Computed properties of K4Ca4Bi3As (I4mm)

K4Ca4Bi3As was derived from KCaAs (P4/nmm; itself a constructed crystal) by replacing 75% of the As by Bi in an ordered pattern.

The DFT code relaxed the cell in r2SCAN, with the DFT code's soft PAW datasets, plane waves to 500 eV, Gaussian smearing of 0.02 eV. A copy was also relaxed with PBEsol.

Computing times, on virtual CPUs of a shared Intel Xeon server
Method | k-points | One run
r2SCAN | 4×4×4 | 3.9 min on 2 CPUs
PBEsol | 4×4×4 | 3.9 min on 1 CPU
r2SCAN+SOC | 4×4×4 | 5.4 min on 4 CPUs
HSE06 | 2×2×2 | 3.7 min on 1 CPU
One run is the wall time to compute the 12-atom cell from scratch, at fixed geometry with those k-points, plus any analysis of its bands, orbitals and charges, which differs between methods.

Spin-orbit coupling is left out of the properties listed below, though the crystal holds Bi.

The crystal is tetragonal, I4mm (No. 107), with a = 7.533 Å, c = 16.521 Å. Its sites are K 2a (0, 0, 0.9270), 2a (0, 0, 0.4430), 4b (0, 1/2, 0.0669); Ca 8c (0.255, 0.255, 0.2464); Bi 2a (0, 0, 0.1403), 4b (0, 1/2, 0.3539); As 2a (0, 0, 0.6626).

At 0 K, r2SCAN finds no imaginary vibration at the zone centre. Its r2SCAN energy of mixing from KCaAs and KCaBi in the P4/nmm structure is +7 meV/atom.

Band gap (eV): r2SCAN gives 1.48, PBEsol gives 1.01
Formation energy (eV/atom): r2SCAN gives −0.912, PBEsol gives −0.739
Volume per atom (Å³): r2SCAN gives 39.06, PBEsol gives 37.99
Harmonic-mean electron mass (m_e): r2SCAN gives 0.208
Long-wavelength refractive index: r2SCAN gives 2.44

In r2SCAN the gap is indirect; the valence edge is mainly Bi p; the conduction edge is mainly K s and Bi s.